Relaxed structures from a DFT study of S on Se's site in free-standing monolayer SnSe (puckered)

They can include metastable forms and reference structures, such as a clean host or a free molecule. Learned potentials proposed many of the starting structures, and made any amorphous part.

A slab (SSe49Sn50, charge +2), relaxed in r2SCAN+rVV10:
100
Lattice="20.8404 0 0 0 22.4615 0 0 0 19" pbc="T T F"
Sn 0.384 0.283 7.552
Sn 4.336 0.098 8.031
Sn 16.606 4.582 8.042
Sn 20.76 4.577 7.974
Sn 8.396 0.006 8.107
Se 18.684 2.714 8.134
Sn 12.505 4.517 8.091
Sn 4.351 4.648 8.072
Sn 8.458 4.578 8.102
Sn 4.127 9.023 8.078
Sn 16.664 9.027 8.091
Sn 20.819 9.035 8.073
Sn 0 13.488 8.142
Sn 4.156 13.508 8.126
Sn 4.162 18.018 8.117
Sn 12.492 0.015 8.191
Sn 16.524 0.166 8.184
Se 1.897 2.493 8.235
Sn 8.365 9.014 8.151
Sn 12.555 9.06 8.151
Sn 12.449 13.444 8.168
Sn 8.296 13.53 8.159
Sn 16.682 13.512 8.175
Sn 8.336 18.002 8.172
Sn 12.494 18.036 8.199
Sn 20.809 17.982 8.204
Se 2.173 20.759 8.204
Se 6.351 2.754 8.341
Se 6.126 6.986 8.345
Se 18.731 7.141 8.33
Se 2.076 7.175 8.32
Se 14.564 2.639 8.412
Se 10.457 2.653 8.433
Se 10.445 7.21 8.388
Se 14.593 7.162 8.422
Se 10.319 11.545 8.407
Se 2.083 11.616 8.387
Se 18.752 11.638 8.425
Se 6.251 11.67 8.408
Se 14.568 11.654 8.43
Se 2.043 16.169 8.437
Se 6.217 16.15 8.446
Se 14.625 16.158 8.449
Sn 16.693 17.98 8.376
Se 6.291 20.628 8.4
Se 18.745 16.101 8.5
Se 10.443 16.164 8.47
Se 10.43 20.585 8.461
Se 14.611 20.639 8.512
Se 18.8 20.856 8.815
S 20.137 22.346 9.898
Se 4.247 0.543 10.701
Se 16.723 4.822 10.736
Se 20.815 4.927 10.65
Se 8.361 0.423 10.773
Se 16.627 0.536 10.841
Sn 18.792 2.183 10.761
Se 3.968 4.68 10.753
Se 12.525 4.926 10.759
Se 8.386 4.98 10.784
Se 8.214 9.254 10.83
Se 20.838 9.348 10.757
Se 4.165 9.381 10.753
Se 12.501 9.403 10.838
Se 16.674 9.382 10.771
Se 0.024 13.843 10.823
Se 12.439 13.81 10.833
Se 4.149 13.865 10.802
Se 8.311 13.913 10.836
Se 8.298 18.378 10.849
Se 4.063 18.525 10.776
Se 12.509 0.41 10.861
Sn 2.25 2.455 10.903
Se 16.662 13.855 10.865
Se 0.02 18.413 10.875
Se 12.513 18.403 10.882
Sn 2.035 20.417 10.9
Sn 6.359 2.353 11.024
Sn 2.012 6.765 10.988
Sn 6.354 6.835 11.019
Sn 18.75 6.77 11.008
Se 16.628 18.282 11.045
Sn 10.441 2.271 11.111
Sn 14.535 2.378 11.114
Sn 14.649 6.726 11.083
Sn 10.493 6.824 11.072
Sn 2.072 11.232 11.062
Sn 6.189 11.25 11.078
Sn 10.407 11.208 11.08
Sn 18.766 11.216 11.092
Sn 14.618 11.258 11.106
Sn 2.085 15.727 11.114
Sn 10.389 15.749 11.135
Sn 14.55 15.674 11.126
Sn 6.226 15.75 11.113
Sn 10.388 20.241 11.143
Sn 6.241 20.282 11.083
Sn 18.778 15.667 11.167
Sn 14.535 20.269 11.186
Sn 18.694 20.02 11.448

A slab (SSe49Sn50, charge +2), relaxed in r2SCAN+rVV10:
100
Lattice="20.8404 0 0 0 22.4615 0 0 0 19" pbc="T T F"
Sn 20.763 22.211 7.552
Sn 16.631 0.013 7.885
Sn 8.338 0.044 8.039
Sn 12.48 0.012 7.974
Sn 12.517 4.506 8.001
Sn 16.57 4.631 7.951
Sn 16.684 9.02 8.046
Sn 0.015 13.466 8.048
Sn 16.695 13.505 8.042
Sn 0.018 17.898 7.96
Sn 16.627 17.894 7.992
Sn 4.166 17.975 8.024
Sn 8.308 17.998 8.048
Sn 12.468 17.982 8.009
Se 18.688 2.835 8.105
Sn 8.443 4.598 8.098
Sn 4.12 9.022 8.138
Sn -0.002 9.051 8.106
Sn 8.438 9.088 8.132
Sn 12.559 9.084 8.082
Sn 4.163 13.485 8.088
Sn 8.27 13.508 8.091
Sn 12.478 13.461 8.082
Se 18.707 20.503 8.133
Sn 4.151 0.167 8.157
Se 14.583 2.642 8.225
Sn 20.751 4.636 8.157
Se 14.599 20.626 8.228
Se 2.104 20.65 8.178
Se 10.445 2.66 8.339
Sn 4.316 4.682 8.28
Se 18.782 7.115 8.345
Se 10.28 11.499 8.333
Se 14.576 11.653 8.318
Se 14.511 16.029 8.308
Se 2.111 16.083 8.317
Se 18.746 16.08 8.265
Se 10.393 16.152 8.332
Se 10.39 20.607 8.283
Se 6.177 20.728 8.348
Se 6.331 2.788 8.398
Se 6.036 6.899 8.373
Se 2.074 7.194 8.437
Se 10.466 7.23 8.354
Se 14.59 7.196 8.371
Se 2.089 11.593 8.376
Se 6.254 11.635 8.406
Se 18.76 11.629 8.362
Se 6.225 16.117 8.361
Se 1.458 2.222 8.9
S 0.105 0.752 9.975
Se 16.745 0.432 10.542
Se 20.835 18.34 10.62
Se 8.38 0.404 10.717
Se 12.535 0.364 10.652
Sn 18.739 2.375 10.743
Se 12.549 4.882 10.681
Se 16.665 4.858 10.659
Se 16.672 9.409 10.711
Se 16.654 13.894 10.719
Se 20.838 13.879 10.715
Se 8.303 18.396 10.714
Se 12.536 18.413 10.672
Se 16.684 18.36 10.668
Se 4.092 18.458 10.696
Se 8.436 4.983 10.786
Se 20.764 4.967 10.832
Se 8.202 9.218 10.804
Se 4.159 9.408 10.811
Se 20.814 9.38 10.787
Se 12.523 9.453 10.771
Se 12.39 13.778 10.755
Se 4.161 13.857 10.764
Se 8.323 13.927 10.764
Sn 18.749 20.186 10.811
Se 4.25 0.539 10.855
Sn 14.622 2.254 10.897
Se 3.994 4.736 10.948
Sn 2.022 20.278 10.859
Sn 14.588 20.28 10.913
Sn 10.495 2.241 11.004
Sn 14.608 6.732 11.03
Sn 10.548 6.804 11.03
Sn 18.683 6.815 11.037
Sn 10.448 11.257 11.012
Sn 14.632 11.304 11.004
Sn 18.747 11.271 11.039
Sn 2.08 15.737 11
Sn 14.531 15.684 10.978
Sn 6.228 15.756 11.034
Sn 10.374 15.78 11.01
Sn 18.767 15.754 10.957
Sn 6.242 20.271 11.014
Sn 10.425 20.252 10.964
Sn 6.417 2.333 11.066
Sn 1.989 6.825 11.108
Sn 6.437 6.881 11.055
Sn 2.065 11.275 11.059
Sn 6.208 11.257 11.078
Sn 2.428 2.52 11.448

A slab (SSe49Sn50, charge +2, net moment 2 μB), relaxed in r2SCAN+rVV10:
100
Lattice="20.8404 0 0 0 22.4615 0 0 0 19" pbc="T T F"
Sn 0.001 0.061 8.033
Sn 0.001 4.537 8.047
Sn 4.164 0.035 8.051
Sn 8.336 0.046 8.075
Sn 12.507 0.046 8.078
Sn 16.679 0.036 8.057
Sn 4.167 4.534 8.072
Sn 8.335 4.534 8.076
Sn 12.508 4.534 8.079
Sn 16.675 4.535 8.076
Sn 0 9.031 8.08
Sn 4.171 9.029 8.08
Sn 8.337 9.025 8.086
Sn 12.506 9.025 8.089
Sn 16.67 9.029 8.084
Sn 0 13.522 8.084
Sn 4.171 13.523 8.085
Sn 8.339 13.522 8.087
Sn 12.504 13.522 8.09
Sn 16.671 13.523 8.089
Sn 0 18.01 8.069
Sn 4.166 18.018 8.08
Sn 8.337 18.017 8.085
Sn 12.507 18.017 8.087
Sn 16.677 18.018 8.084
Se 2.082 2.65 8.243
Se 18.759 2.651 8.245
Se 6.25 2.647 8.259
Se 10.421 2.647 8.264
Se 14.592 2.647 8.263
Se 2.086 7.144 8.259
Se 6.253 7.14 8.276
Se 10.422 7.139 8.278
Se 14.589 7.139 8.281
Se 18.755 7.144 8.263
Se 2.086 11.636 8.271
Se 6.254 11.635 8.276
Se 10.422 11.637 8.284
Se 14.588 11.635 8.28
Se 18.755 11.635 8.274
Se 2.086 16.123 8.264
Se 6.248 16.135 8.283
Se 10.422 16.13 8.281
Se 14.596 16.135 8.287
Se 18.755 16.123 8.267
Se 2.071 20.626 8.268
Se 6.253 20.616 8.259
Se 10.422 20.62 8.266
Se 14.59 20.617 8.264
Se 18.771 20.626 8.271
S 0.001 0.46 10.578
Se 4.15 0.394 10.729
Se 16.692 0.396 10.735
Se 0.001 4.889 10.731
Se 0.002 18.366 10.747
Se 8.33 0.404 10.756
Se 12.511 0.405 10.758
Se 4.16 4.881 10.752
Se 8.333 4.885 10.759
Se 12.507 4.885 10.762
Se 16.682 4.879 10.757
Se 0.001 9.386 10.761
Se 4.168 9.384 10.762
Se 8.337 9.384 10.767
Se 12.505 9.384 10.77
Se 16.675 9.384 10.766
Se 0.001 13.883 10.765
Se 4.169 13.882 10.766
Se 8.336 13.886 10.768
Se 12.506 13.887 10.771
Se 16.674 13.882 10.77
Se 4.15 18.395 10.761
Se 8.333 18.384 10.764
Se 12.51 18.383 10.766
Se 16.694 18.395 10.765
Sn 2.002 2.222 10.915
Sn 18.84 2.225 10.917
Sn 6.231 2.287 10.939
Sn 10.421 2.289 10.945
Sn 14.61 2.288 10.943
Sn 2.083 6.77 10.938
Sn 18.759 6.769 10.942
Sn 2.084 15.771 10.947
Sn 18.759 15.771 10.95
Sn 2.073 20.271 10.95
Sn 6.247 20.275 10.942
Sn 10.421 20.268 10.948
Sn 14.596 20.273 10.947
Sn 6.241 6.767 10.956
Sn 10.42 6.771 10.957
Sn 14.6 6.766 10.961
Sn 2.084 11.272 10.952
Sn 6.252 11.27 10.957
Sn 10.421 11.267 10.965
Sn 14.59 11.269 10.961
Sn 18.758 11.271 10.955
Sn 6.254 15.767 10.963
Sn 10.421 15.774 10.962
Sn 14.588 15.766 10.967
Sn 18.771 20.271 10.953

A slab (SSe49Sn50), relaxed in r2SCAN+rVV10:
100
Lattice="20.8404 0 0 0 22.4615 0 0 0 19" pbc="T T F"
Sn 0.001 0.049 8.005
Sn 4.165 0.029 8.027
Sn 16.679 0.024 8.042
Sn 0.002 4.531 8.015
Sn 4.171 4.526 8.047
Sn -0.001 17.987 8.036
Sn 8.337 0.031 8.057
Sn 12.505 0.033 8.059
Sn 8.337 4.522 8.063
Sn 12.507 4.519 8.064
Sn 16.672 4.528 8.059
Sn 0.002 9.022 8.054
Sn 4.172 9.02 8.057
Sn 8.337 9.014 8.07
Sn 12.506 9.013 8.073
Sn 16.671 9.02 8.061
Sn 0 13.509 8.056
Sn 4.173 13.511 8.059
Sn 8.339 13.513 8.071
Sn 12.505 13.513 8.073
Sn 16.671 13.51 8.061
Sn 4.163 18.007 8.06
Sn 8.338 18.007 8.065
Sn 12.507 18.007 8.066
Sn 16.68 18.009 8.066
Se 2.082 2.665 8.275
Se 6.25 2.659 8.308
Se 10.421 2.657 8.317
Se 14.594 2.656 8.312
Se 18.76 2.664 8.274
Se 6.253 7.149 8.32
Se 10.421 7.147 8.326
Se 14.59 7.148 8.323
Se 2.088 7.157 8.305
Se 18.755 7.157 8.306
Se 2.088 11.644 8.313
Se 6.259 11.643 8.322
Se 10.423 11.646 8.33
Se 14.585 11.643 8.325
Se 18.755 11.642 8.314
Se 2.088 16.13 8.311
Se 6.247 16.147 8.323
Se 10.422 16.14 8.327
Se 14.597 16.147 8.326
Se 18.752 16.129 8.317
Se 2.071 20.637 8.291
Se 6.25 20.628 8.307
Se 10.421 20.629 8.319
Se 14.591 20.628 8.315
Se 18.773 20.636 8.306
S 0.002 0.465 10.538
Se 4.141 0.41 10.69
Se 8.327 0.415 10.721
Se 12.511 0.414 10.723
Se 16.7 0.411 10.706
Se 0.003 4.904 10.684
Se 4.16 4.891 10.713
Se 8.332 4.896 10.729
Se 12.509 4.897 10.73
Se 16.685 4.888 10.726
Se 0.003 9.398 10.72
Se 4.169 9.395 10.723
Se 8.338 9.394 10.735
Se 12.506 9.393 10.738
Se 16.675 9.394 10.727
Se 0.001 13.887 10.721
Se 4.17 13.891 10.724
Se 8.335 13.897 10.737
Se 12.508 13.897 10.738
Se 16.673 13.889 10.727
Se 0.001 18.373 10.698
Se 4.147 18.405 10.726
Se 8.33 18.393 10.73
Se 12.51 18.391 10.731
Se 16.695 18.407 10.733
Sn 1.99 2.21 10.928
Sn 18.842 2.218 10.927
Sn 6.226 2.273 10.972
Sn 10.419 2.272 10.983
Sn 14.608 2.273 10.976
Sn 2.085 6.761 10.969
Sn 6.24 6.756 10.985
Sn 10.419 6.76 10.991
Sn 14.598 6.756 10.987
Sn 18.758 6.762 10.969
Sn 2.086 11.264 10.979
Sn 6.251 11.26 10.988
Sn 10.421 11.259 10.995
Sn 14.592 11.26 10.99
Sn 18.759 11.263 10.98
Sn 2.082 15.757 10.978
Sn 6.252 15.759 10.986
Sn 10.422 15.765 10.992
Sn 14.592 15.759 10.989
Sn 18.759 15.755 10.984
Sn 2.067 20.258 10.955
Sn 6.245 20.264 10.975
Sn 10.421 20.253 10.986
Sn 14.595 20.262 10.982
Sn 18.774 20.262 10.969

A slab (SSe49Sn50), relaxed in r2SCAN+rVV10:
100
Lattice="20.8404 0 0 0 22.4615 0 0 0 19" pbc="T T F"
Sn 0.001 0.043 8.004
Sn 4.162 0.025 8.03
Sn 16.68 0.025 8.03
Sn 0.001 4.529 8.019
Sn 0 13.499 8.047
Sn 0 17.985 8.028
Sn 4.166 17.997 8.049
Sn 16.676 17.998 8.048
Sn 8.335 0.033 8.058
Sn 12.507 0.033 8.058
Sn 4.167 4.52 8.054
Sn 8.335 4.516 8.069
Sn 12.508 4.516 8.069
Sn 16.675 4.521 8.056
Sn 0.001 9.015 8.052
Sn 4.175 9.009 8.057
Sn 8.337 9 8.072
Sn 12.505 9 8.072
Sn 16.667 9.009 8.058
Sn 4.175 13.501 8.053
Sn 8.341 13.501 8.062
Sn 12.501 13.501 8.062
Sn 16.666 13.501 8.053
Sn 8.336 18.006 8.059
Sn 12.506 18.006 8.058
Se 6.247 2.649 8.313
Se 14.595 2.649 8.313
Se 2.077 2.658 8.276
Se 10.421 2.652 8.325
Se 18.764 2.659 8.277
Se 6.253 7.138 8.329
Se 10.421 7.132 8.331
Se 14.588 7.138 8.33
Se 2.089 7.152 8.308
Se 18.753 7.152 8.308
Se 2.089 11.638 8.308
Se 6.262 11.637 8.319
Se 10.421 11.636 8.329
Se 14.579 11.637 8.32
Se 18.752 11.637 8.308
Se 2.089 16.124 8.299
Se 6.25 16.14 8.319
Se 10.421 16.144 8.318
Se 14.592 16.14 8.319
Se 18.752 16.123 8.299
Se 2.07 20.631 8.296
Se 6.249 20.628 8.306
Se 10.421 20.628 8.317
Se 14.593 20.629 8.307
Se 18.772 20.631 8.296
S 0 0.452 10.541
Se 4.139 0.4 10.696
Se 8.327 0.406 10.725
Se 12.514 0.406 10.725
Se 16.703 0.4 10.696
Se 0 4.905 10.688
Se 4.153 4.883 10.722
Se 8.33 4.888 10.737
Se 12.511 4.888 10.737
Se 16.688 4.884 10.724
Se 0.001 9.397 10.717
Se 4.17 9.395 10.722
Se 8.337 9.387 10.736
Se 12.503 9.387 10.736
Se 16.672 9.396 10.723
Se 0.001 13.885 10.71
Se 4.17 13.884 10.717
Se 8.337 13.894 10.727
Se 12.504 13.894 10.727
Se 16.671 13.884 10.717
Se 0.001 18.361 10.69
Se 4.147 18.393 10.715
Se 8.329 18.388 10.724
Se 12.512 18.388 10.724
Se 16.695 18.394 10.715
Sn 1.995 2.198 10.929
Sn 18.847 2.199 10.929
Sn 6.229 2.268 10.975
Sn 10.421 2.265 10.989
Sn 14.613 2.267 10.975
Sn 6.236 6.746 10.994
Sn 14.604 6.747 10.996
Sn 2.08 6.759 10.973
Sn 10.42 6.751 10.996
Sn 18.761 6.76 10.973
Sn 10.42 11.249 10.995
Sn 2.085 11.261 10.976
Sn 6.253 11.255 10.986
Sn 14.588 11.255 10.986
Sn 18.757 11.261 10.976
Sn 2.083 15.752 10.968
Sn 6.252 15.75 10.983
Sn 10.421 15.76 10.983
Sn 14.59 15.75 10.983
Sn 18.759 15.751 10.968
Sn 2.069 20.246 10.959
Sn 18.773 20.248 10.958
Sn 6.244 20.252 10.973
Sn 10.421 20.25 10.982
Sn 14.598 20.253 10.973

A slab (SSe49Sn50, charge +1, net moment 1 μB), relaxed in r2SCAN+rVV10:
100
Lattice="20.8404 0 0 0 22.4615 0 0 0 19" pbc="T T F"
Sn 0.002 4.529 8.041
Sn 0.002 9.012 8.011
Sn 4.175 9.011 8.016
Sn 8.338 9.005 8.03
Sn 12.505 9.005 8.03
Sn 16.668 9.011 8.018
Sn 0.001 13.511 7.999
Sn 4.176 13.511 8.001
Sn 8.341 13.516 8.013
Sn 12.503 13.517 8.015
Sn 16.668 13.513 8.006
Sn 0.001 18.006 8.029
Sn 4.165 0.04 8.075
Sn 8.336 0.049 8.107
Sn 12.506 0.049 8.109
Sn 16.678 0.041 8.081
Sn 0 0.069 8.053
Sn 4.169 4.525 8.075
Sn 8.335 4.522 8.088
Sn 12.507 4.522 8.088
Sn 16.674 4.525 8.076
Sn 4.165 18.021 8.051
Sn 8.337 18.025 8.064
Sn 12.507 18.025 8.066
Sn 16.679 18.025 8.058
Se 2.088 11.638 8.221
Se 6.262 11.638 8.236
Se 10.423 11.643 8.246
Se 14.583 11.639 8.237
Se 18.753 11.639 8.222
Se 2.088 16.132 8.24
Se 18.753 16.134 8.245
Se 6.25 2.646 8.313
Se 10.421 2.646 8.321
Se 14.592 2.646 8.312
Se 2.083 2.652 8.282
Se 18.761 2.651 8.282
Se 2.088 7.143 8.258
Se 6.255 7.134 8.282
Se 10.422 7.13 8.284
Se 14.589 7.133 8.282
Se 18.754 7.142 8.259
Se 10.422 16.147 8.264
Se 6.248 16.15 8.263
Se 14.597 16.152 8.267
Se 2.07 20.637 8.281
Se 6.253 20.627 8.298
Se 10.422 20.631 8.309
Se 14.59 20.63 8.303
Se 18.772 20.641 8.294
S 0.001 0.462 10.587
Se 4.143 0.397 10.742
Se 16.698 0.4 10.748
Se 0 4.907 10.713
Se 4.157 4.895 10.744
Se 16.687 4.892 10.745
Se 0.001 9.4 10.687
Se 4.168 9.398 10.692
Se 8.339 9.395 10.705
Se 12.506 9.395 10.706
Se 16.675 9.398 10.694
Se 0.001 13.878 10.679
Se 4.168 13.879 10.681
Se 8.336 13.889 10.694
Se 12.509 13.89 10.696
Se 16.675 13.878 10.686
Se 0.001 18.358 10.702
Se 4.143 18.392 10.727
Se 8.33 18.378 10.738
Se 12.512 18.378 10.74
Se 16.698 18.392 10.734
Se 8.328 0.407 10.775
Se 12.513 0.409 10.777
Se 8.332 4.899 10.758
Se 12.511 4.898 10.758
Sn 2.082 6.776 10.932
Sn 18.761 6.777 10.933
Sn 2.085 11.275 10.89
Sn 6.253 11.272 10.903
Sn 10.422 11.269 10.914
Sn 14.591 11.272 10.905
Sn 18.759 11.275 10.891
Sn 2.083 15.756 10.91
Sn 6.251 15.755 10.929
Sn 10.422 15.764 10.931
Sn 14.593 15.756 10.933
Sn 18.76 15.756 10.915
Sn 2 2.217 10.952
Sn 18.844 2.218 10.953
Sn 6.228 2.278 10.991
Sn 10.42 2.279 11.001
Sn 14.613 2.28 10.991
Sn 6.239 6.77 10.956
Sn 10.42 6.774 10.957
Sn 14.603 6.769 10.956
Sn 10.42 20.249 10.986
Sn 2.066 20.256 10.956
Sn 6.242 20.256 10.976
Sn 14.599 20.256 10.981
Sn 18.776 20.256 10.969

A slab (SSe49Sn50), relaxed in HSE06:
100
Lattice="20.9809 0 0 0 22.5508 0 0 0 19" pbc="T T F"
Sn 0.001 0.049 8.032
Sn 4.191 0.027 8.063
Sn 8.391 0.035 8.09
Sn 12.59 0.035 8.09
Sn 16.791 0.026 8.065
Sn 4.196 4.544 8.083
Sn 8.391 4.54 8.097
Sn 12.591 4.539 8.098
Sn 16.786 4.544 8.085
Sn 0.001 4.551 8.052
Sn 8.393 9.046 8.107
Sn 12.588 9.046 8.108
Sn 0 9.059 8.088
Sn 4.201 9.055 8.093
Sn 16.78 9.055 8.094
Sn 0 13.561 8.088
Sn 4.202 13.562 8.094
Sn 8.396 13.565 8.105
Sn 12.585 13.565 8.105
Sn 16.778 13.562 8.095
Sn 0 18.061 8.068
Sn 4.193 18.076 8.087
Sn 8.392 18.081 8.099
Sn 12.589 18.081 8.099
Sn 16.788 18.076 8.088
Se 2.094 2.674 8.242
Se 18.888 2.674 8.241
Se 6.29 2.666 8.276
Se 10.491 2.667 8.287
Se 14.692 2.666 8.277
Se 2.101 7.187 8.275
Se 6.295 7.176 8.295
Se 10.491 7.171 8.298
Se 14.686 7.176 8.296
Se 18.88 7.187 8.276
Se 2.102 11.69 8.283
Se 6.303 11.689 8.295
Se 10.491 11.692 8.304
Se 14.678 11.689 8.296
Se 18.879 11.69 8.284
Se 2.103 16.192 8.275
Se 6.291 16.209 8.294
Se 10.491 16.208 8.297
Se 14.691 16.209 8.295
Se 18.878 16.192 8.276
Se 2.085 20.715 8.263
Se 6.292 20.71 8.275
Se 10.491 20.713 8.286
Se 14.69 20.71 8.277
Se 18.897 20.716 8.265
S 0.001 0.471 10.561
Se 4.168 0.406 10.726
Se 16.814 0.406 10.728
Se 0.001 4.922 10.721
Se 4.184 4.908 10.749
Se 0 18.444 10.728
Se 8.383 0.415 10.754
Se 12.598 0.415 10.755
Se 8.386 4.911 10.764
Se 12.595 4.911 10.765
Se 16.798 4.907 10.751
Se 0 9.436 10.753
Se 4.197 9.433 10.759
Se 8.394 9.428 10.771
Se 12.587 9.428 10.772
Se 16.785 9.433 10.76
Se 0 13.945 10.752
Se 4.198 13.946 10.758
Se 16.783 13.945 10.759
Se 8.392 13.955 10.769
Se 12.589 13.955 10.77
Se 4.174 18.477 10.752
Se 8.385 18.469 10.762
Se 12.595 18.468 10.763
Se 16.807 18.477 10.753
Sn 2.01 2.223 10.896
Sn 18.972 2.224 10.895
Sn 6.269 2.283 10.938
Sn 14.712 2.283 10.939
Sn 2.096 6.789 10.937
Sn 18.886 6.789 10.938
Sn 2.099 11.308 10.949
Sn 18.883 11.308 10.949
Sn 2.096 15.82 10.942
Sn 18.885 15.82 10.942
Sn 2.085 20.337 10.927
Sn 6.285 20.345 10.942
Sn 14.696 20.344 10.943
Sn 18.896 20.338 10.929
Sn 10.491 2.282 10.951
Sn 6.281 6.779 10.959
Sn 10.49 6.782 10.961
Sn 14.701 6.778 10.959
Sn 6.295 11.304 10.959
Sn 10.49 11.298 10.968
Sn 14.686 11.303 10.96
Sn 6.294 15.82 10.958
Sn 10.491 15.83 10.961
Sn 14.687 15.82 10.959
Sn 10.491 20.339 10.952

A slab (SSe49Sn50, charge -1, net moment 1 μB), relaxed in r2SCAN+rVV10:
100
Lattice="20.8404 0 0 0 22.4615 0 0 0 19" pbc="T T F"
Sn 0.002 0.036 7.995
Sn 4.191 0.026 8.035
Sn 16.651 0.025 8.035
Sn 0.002 4.522 8.012
Sn 0.001 17.976 8.027
Sn 8.35 0.05 8.084
Sn 12.49 0.051 8.084
Sn 4.194 4.525 8.059
Sn 8.352 4.538 8.091
Sn 12.489 4.537 8.092
Sn 16.648 4.525 8.06
Sn 0.001 9.012 8.054
Sn 4.2 9.018 8.069
Sn 8.353 9.027 8.105
Sn 12.488 9.028 8.106
Sn 16.641 9.018 8.07
Sn 0.001 13.495 8.055
Sn 4.2 13.507 8.073
Sn 8.354 13.529 8.105
Sn 12.487 13.529 8.105
Sn 16.642 13.508 8.073
Sn 4.189 18.006 8.066
Sn 8.352 18.027 8.097
Sn 12.489 18.027 8.097
Sn 16.653 18.006 8.066
Se 2.086 2.657 8.246
Se 18.756 2.657 8.246
Se 6.26 2.635 8.298
Se 10.421 2.626 8.322
Se 14.581 2.636 8.298
Se 6.266 7.127 8.321
Se 10.421 7.117 8.335
Se 14.576 7.127 8.322
Se 2.095 7.151 8.279
Se 18.746 7.151 8.28
Se 2.095 11.635 8.291
Se 6.273 11.625 8.325
Se 10.421 11.621 8.342
Se 14.568 11.625 8.325
Se 18.746 11.635 8.291
Se 2.095 16.121 8.285
Se 6.257 16.128 8.323
Se 10.421 16.118 8.337
Se 14.585 16.128 8.324
Se 18.746 16.121 8.285
Se 2.078 20.629 8.268
Se 6.261 20.606 8.302
Se 10.42 20.602 8.323
Se 14.58 20.608 8.302
Se 18.765 20.629 8.267
S 0.001 0.439 10.524
Se 4.13 0.388 10.695
Se 8.321 0.403 10.747
Se 12.522 0.403 10.747
Se 16.712 0.389 10.695
Se 0.001 4.88 10.679
Se 4.145 4.866 10.723
Se 16.697 4.865 10.725
Se 0 9.371 10.719
Se 4.16 9.376 10.733
Se 16.682 9.376 10.734
Se 0 13.862 10.719
Se 4.159 13.871 10.735
Se 16.683 13.871 10.736
Se 0.001 18.347 10.687
Se 4.131 18.39 10.729
Se 16.711 18.39 10.729
Se 8.325 4.882 10.756
Se 12.516 4.883 10.756
Se 8.331 9.383 10.768
Se 12.511 9.383 10.769
Se 8.329 13.894 10.767
Se 12.513 13.894 10.767
Se 8.324 18.387 10.759
Se 12.518 18.388 10.759
Sn 1.977 2.227 10.898
Sn 18.865 2.226 10.898
Sn 2.067 6.778 10.941
Sn 18.774 6.778 10.941
Sn 2.067 15.775 10.95
Sn 18.774 15.775 10.95
Sn 2.05 20.277 10.93
Sn 18.791 20.278 10.93
Sn 6.204 2.272 10.959
Sn 10.421 2.259 10.986
Sn 14.638 2.273 10.96
Sn 6.216 6.747 10.982
Sn 10.421 6.744 10.997
Sn 14.626 6.748 10.983
Sn 10.421 11.243 11.005
Sn 2.07 11.279 10.954
Sn 6.228 11.258 10.988
Sn 14.613 11.258 10.988
Sn 18.771 11.279 10.955
Sn 6.228 15.756 10.984
Sn 10.421 15.759 11
Sn 14.613 15.757 10.985
Sn 10.421 20.249 10.989
Sn 6.221 20.263 10.969
Sn 14.621 20.264 10.968

A slab (SSe49Sn50, charge -1, net moment 1 μB), relaxed in r2SCAN+rVV10:
100
Lattice="20.8404 0 0 0 22.4615 0 0 0 19" pbc="T T F"
Sn 4.162 0.018 8.011
Sn 16.669 0.054 8.048
Sn 20.817 0.053 7.996
Sn 4.164 4.524 8.038
Sn 20.814 4.544 8.019
Sn 20.818 17.994 8.046
Sn 8.363 0.035 8.05
Sn 12.532 0.055 8.07
Sn 8.362 4.525 8.056
Sn 12.53 4.547 8.078
Sn 16.667 4.555 8.075
Sn 4.172 9.017 8.06
Sn 8.362 9.015 8.081
Sn 12.529 9.037 8.102
Sn 20.818 9.035 8.07
Sn 16.658 9.05 8.096
Sn 4.174 13.504 8.07
Sn 8.365 13.515 8.089
Sn 12.523 13.536 8.108
Sn 16.659 13.536 8.102
Sn 20.819 13.516 8.078
Sn 4.162 17.998 8.055
Sn 8.361 18.011 8.071
Sn 12.528 18.028 8.09
Sn 16.668 18.029 8.087
Se 2.071 2.664 8.234
Se 10.436 2.646 8.295
Se 14.6 2.638 8.3
Se 18.753 2.648 8.263
Se 6.257 2.658 8.266
Se 6.26 7.149 8.297
Se 10.437 7.137 8.317
Se 14.594 7.13 8.333
Se 18.744 7.149 8.304
Se 2.082 7.159 8.281
Se 2.085 11.643 8.304
Se 6.269 11.644 8.312
Se 10.434 11.638 8.335
Se 14.585 11.628 8.343
Se 18.746 11.63 8.323
Se 2.084 16.124 8.294
Se 6.255 16.147 8.307
Se 10.433 16.133 8.325
Se 14.599 16.125 8.338
Se 18.748 16.111 8.313
Se 2.065 20.632 8.263
Se 6.257 20.628 8.274
Se 10.437 20.619 8.3
Se 14.599 20.605 8.305
Se 18.764 20.62 8.282
S 0.013 0.452 10.524
Se 4.146 0.393 10.67
Se 8.323 0.402 10.711
Se 12.511 0.414 10.732
Se 16.709 0.406 10.708
Se 0.014 4.892 10.684
Se 4.159 4.862 10.704
Se 8.323 4.874 10.722
Se 12.506 4.886 10.745
Se 16.695 4.885 10.74
Se 0.016 9.386 10.735
Se 4.175 9.37 10.726
Se 8.331 9.37 10.746
Se 0.017 13.879 10.741
Se 4.176 13.872 10.733
Se 0.015 18.37 10.703
Se 4.148 18.396 10.716
Se 8.322 18.388 10.732
Se 16.707 18.411 10.748
Se 12.497 9.386 10.767
Se 16.679 9.396 10.761
Se 8.327 13.888 10.753
Se 12.499 13.902 10.772
Se 16.68 13.894 10.765
Se 12.506 18.397 10.751
Sn 2.015 2.23 10.886
Sn 18.873 2.21 10.915
Sn 6.223 2.305 10.928
Sn 2.103 6.78 10.941
Sn 2.088 20.29 10.928
Sn 6.234 20.296 10.941
Sn 18.799 20.27 10.947
Sn 10.4 2.284 10.958
Sn 14.613 2.273 10.963
Sn 14.602 6.741 10.992
Sn 6.226 6.772 10.957
Sn 10.396 6.76 10.975
Sn 18.787 6.759 10.964
Sn 2.11 11.281 10.967
Sn 6.244 11.281 10.972
Sn 10.395 11.258 10.995
Sn 14.585 11.251 11.004
Sn 18.784 11.261 10.985
Sn 2.107 15.78 10.96
Sn 6.244 15.787 10.969
Sn 10.397 15.78 10.988
Sn 14.588 15.757 11.001
Sn 18.786 15.762 10.979
Sn 10.4 20.273 10.966
Sn 14.598 20.264 10.972
